Relaxed crystal structures

Y4Al2O9 (P21/c), relaxed in r2SCAN+rVV10:
{"group": "P2_1/c", "cell": {"a": 7.353, "b": 10.449, "c": 11.102, "beta": 108.51}, "sites": [["Y", "4e", 0.0236, 0.0955, 0.3071], ["Y", "4e", 0.1628, 0.6203, 0.5852], ["Y", "4e", 0.3394, 0.1274, 0.9382], ["Y", "4e", 0.4758, 0.6103, 0.2146], ["Al", "4e", 0.2165, 0.1798, 0.6274], ["Al", "4e", 0.3456, 0.6777, 0.8863], ["O", "4e", 0.0735, 0.2357, 0.4805], ["O", "4e", 0.078, 0.5064, 0.393], ["O", "4e", 0.2108, 0.0167, 0.6515], ["O", "4e", 0.2105, 0.7365, 0.2527], ["O", "4e", 0.2309, 0.2387, 0.2688], ["O", "4e", 0.304, 0.5183, 0.839], ["O", "4e", 0.3629, 0.7319, 0.0383], ["O", "4e", 0.4334, 0.2389, 0.6162], ["O", "4e", 0.4366, 0.5072, 0.6084]]}
